Relaxed structures from a DFT study of these cases:
- Pt in place of one Si atom in the top plane of the Ru/Si-terminated CsCl-type RuSi(110) surface
- Pt in place of one Si atom 2.1 Å below the Ru/Si-terminated CsCl-type RuSi(110) surface
- Pt in place of one Si atom 4.2 Å below the Ru/Si-terminated CsCl-type RuSi(110) surface

They can include metastable forms, forms that only their symmetry keeps from distorting, and reference structures, such as a clean host or a free molecule. Many lattices were held, and may come from another functional. Learned potentials proposed many of the starting structures, and made any amorphous part.

A slab (1 Pt, 36 Ru and 35 Si atoms), relaxed in rev-vdW-DF2 with the first 24 atoms held:
72
Lattice="8.7915 0 0 -2.9305 8.2887 0 0 0 23.9" pbc="T T F"
Ru 4.396 0 5.5
Si 1.954 0.691 5.5
Ru -0.488 1.381 5.5
Si 5.861 2.072 5.5
Ru 3.419 2.763 5.5
Si 0.977 3.454 5.5
Ru -1.465 4.144 5.5
Si 4.884 4.835 5.5
Ru 2.442 5.526 5.5
Si 0 6.216 5.5
Ru -2.442 6.907 5.5
Si 3.907 7.598 5.5
Si 0 0 7.572
Ru 6.349 0.691 7.572
Si 3.907 1.381 7.572
Ru 1.465 2.072 7.572
Si -0.977 2.763 7.572
Ru 5.373 3.454 7.572
Si 2.93 4.144 7.572
Ru 0.488 4.835 7.572
Si -1.954 5.526 7.572
Ru 4.396 6.216 7.572
Si 1.954 6.907 7.572
Ru -0.489 7.598 7.572
Ru 4.396 0 9.626
Si 1.954 0.69 9.646
Ru -0.471 1.387 9.624
Si 5.866 2.075 9.643
Ru 3.404 2.757 9.622
Si 0.974 3.456 9.645
Ru -1.465 4.144 9.612
Si 4.887 4.833 9.645
Ru 2.456 5.532 9.622
Si -0.006 6.214 9.643
Ru 6.332 6.901 9.625
Si 3.906 7.599 9.646
Si 0 0.001 11.718
Ru 6.374 0.695 11.673
Si 3.92 1.391 11.717
Ru 1.482 2.075 11.725
Si 7.816 2.752 11.743
Ru 5.364 3.455 11.659
Si 2.93 4.145 11.71
Ru 0.496 4.834 11.659
Si -1.955 5.537 11.743
Ru 4.378 6.214 11.725
Si 1.941 6.898 11.717
Ru -0.513 7.594 11.673
Ru 4.395 0.001 13.646
Ru -1.466 4.145 13.65
Ru 8.299 1.375 13.744
Ru 3.492 2.802 13.731
Ru 2.368 5.489 13.731
Ru -2.439 6.916 13.744
Si 1.98 0.7 13.826
Si 5.877 2.077 13.844
Si 0.949 3.457 13.838
Si 4.911 4.834 13.838
Si -0.017 6.214 13.844
Si 3.88 7.591 13.826
Ru 1.586 2.134 15.745
Ru 4.274 6.158 15.745
Ru 6.201 0.626 15.754
Ru 5.538 3.515 15.789
Ru 0.322 4.777 15.79
Ru -0.341 7.666 15.755
Si 3.959 1.537 15.894
Si 2.931 4.145 15.934
Si 1.902 6.755 15.893
Si 7.891 2.451 16.045
Si -2.03 5.842 16.046
Pt -0.001 0.002 16.211

A slab (1 Pt, 36 Ru and 35 Si atoms), relaxed in rev-vdW-DF2 with the first 24 atoms held:
72
Lattice="8.7915 0 0 -2.9305 8.2887 0 0 0 23.9" pbc="T T F"
Ru 4.396 0 5.5
Si 1.954 0.691 5.5
Ru -0.488 1.381 5.5
Si 5.861 2.072 5.5
Ru 3.419 2.763 5.5
Si 0.977 3.454 5.5
Ru -1.465 4.144 5.5
Si 4.884 4.835 5.5
Ru 2.442 5.526 5.5
Si 0 6.216 5.5
Ru -2.442 6.907 5.5
Si 3.907 7.598 5.5
Si 0 0 7.572
Ru 6.349 0.691 7.572
Si 3.907 1.381 7.572
Ru 1.465 2.072 7.572
Si -0.977 2.763 7.572
Ru 5.373 3.454 7.572
Si 2.93 4.144 7.572
Ru 0.488 4.835 7.572
Si -1.954 5.526 7.572
Ru 4.396 6.216 7.572
Si 1.954 6.907 7.572
Ru -0.489 7.598 7.572
Si 1.954 0.69 9.644
Ru 8.302 1.383 9.629
Ru 3.418 2.764 9.625
Si 0.975 3.462 9.636
Ru 7.322 4.142 9.624
Si 4.884 4.835 9.642
Ru 2.445 5.529 9.624
Si 0.002 6.209 9.636
Ru -2.44 6.907 9.627
Ru 1.465 8.287 9.629
Si 5.854 2.067 9.652
Si 3.913 7.604 9.652
Ru 6.347 0.691 11.697
Ru 1.459 2.101 11.672
Si 7.801 2.773 11.725
Ru 5.37 3.454 11.688
Si 2.934 4.162 11.726
Ru 0.487 4.833 11.687
Si 6.835 5.505 11.725
Ru 4.398 6.218 11.688
Si 1.967 6.896 11.726
Ru -0.479 7.567 11.675
Si 0.011 0.007 11.758
Si 3.897 1.373 11.758
Ru 8.251 1.414 13.744
Ru 3.443 2.817 13.742
Ru 7.319 4.14 13.74
Ru 2.448 5.524 13.738
Ru 6.325 6.847 13.742
Ru 1.519 8.251 13.753
Pt 1.953 0.69 13.85
Si 5.853 2.084 13.862
Si 0.975 3.453 13.854
Si 4.883 4.834 13.864
Si -0.001 6.215 13.854
Si 3.916 7.583 13.862
Ru 6.353 0.691 15.798
Ru 5.369 3.457 15.806
Ru 0.485 4.837 15.792
Ru 4.398 6.211 15.805
Si 0.02 0.014 15.917
Si 3.889 1.366 15.924
Ru 1.442 2.162 15.86
Ru -0.47 7.508 15.862
Si 7.793 2.783 16.025
Si 2.93 4.178 16.021
Si 6.835 5.491 16.024
Si 1.973 6.893 16.027

A slab (1 Pt, 36 Ru and 35 Si atoms), relaxed in rev-vdW-DF2 with the first 24 atoms held:
72
Lattice="8.7915 0 0 -2.9305 8.2887 0 0 0 23.9" pbc="T T F"
Ru 4.396 0 5.5
Si 1.954 0.691 5.5
Ru -0.488 1.381 5.5
Si 5.861 2.072 5.5
Ru 3.419 2.763 5.5
Si 0.977 3.454 5.5
Ru -1.465 4.144 5.5
Si 4.884 4.835 5.5
Ru 2.442 5.526 5.5
Si 0 6.216 5.5
Ru -2.442 6.907 5.5
Si 3.907 7.598 5.5
Si 0 0 7.572
Ru 6.349 0.691 7.572
Si 3.907 1.381 7.572
Ru 1.465 2.072 7.572
Si -0.977 2.763 7.572
Ru 5.373 3.454 7.572
Si 2.93 4.144 7.572
Ru 0.488 4.835 7.572
Si -1.954 5.526 7.572
Ru 4.396 6.216 7.572
Si 1.954 6.907 7.572
Ru -0.489 7.598 7.572
Ru 4.395 0.001 9.638
Ru 8.298 1.379 9.629
Ru 3.427 2.734 9.598
Ru -1.466 4.145 9.628
Ru 2.434 5.556 9.598
Ru -2.438 6.91 9.629
Si 1.954 0.677 9.653
Si 5.869 2.064 9.654
Si 0.983 3.458 9.67
Si 4.877 4.831 9.67
Si -0.008 6.226 9.654
Si 3.907 7.612 9.652
Ru 6.343 0.687 11.717
Ru 1.418 2.023 11.718
Ru 5.437 3.439 11.723
Pt 2.93 4.145 11.734
Ru 0.424 4.852 11.722
Ru 4.442 6.268 11.717
Ru -0.482 7.604 11.717
Si 0 0.001 11.754
Si 3.906 1.386 11.754
Si 7.814 2.75 11.756
Si -1.953 5.54 11.756
Si 1.955 6.905 11.754
Ru 4.396 0.002 13.776
Ru 8.291 1.378 13.769
Ru 3.423 2.715 13.815
Ru -1.465 4.145 13.778
Ru 2.436 5.576 13.815
Ru -2.431 6.913 13.768
Si 1.947 0.675 13.887
Si 5.871 2.065 13.887
Si 0.982 3.459 13.878
Si 4.878 4.833 13.877
Si -0.01 6.226 13.886
Si 3.914 7.617 13.887
Ru 6.351 0.695 15.827
Ru 1.445 2.064 15.817
Ru 5.367 3.451 15.817
Ru 0.493 4.841 15.818
Ru 4.415 6.228 15.817
Ru -0.49 7.598 15.826
Si 0 0.001 16.002
Si 3.905 1.369 16.003
Si -0.983 2.783 15.99
Si 2.93 4.145 15.994
Si -1.948 5.51 15.989
Si 1.956 6.922 16.002
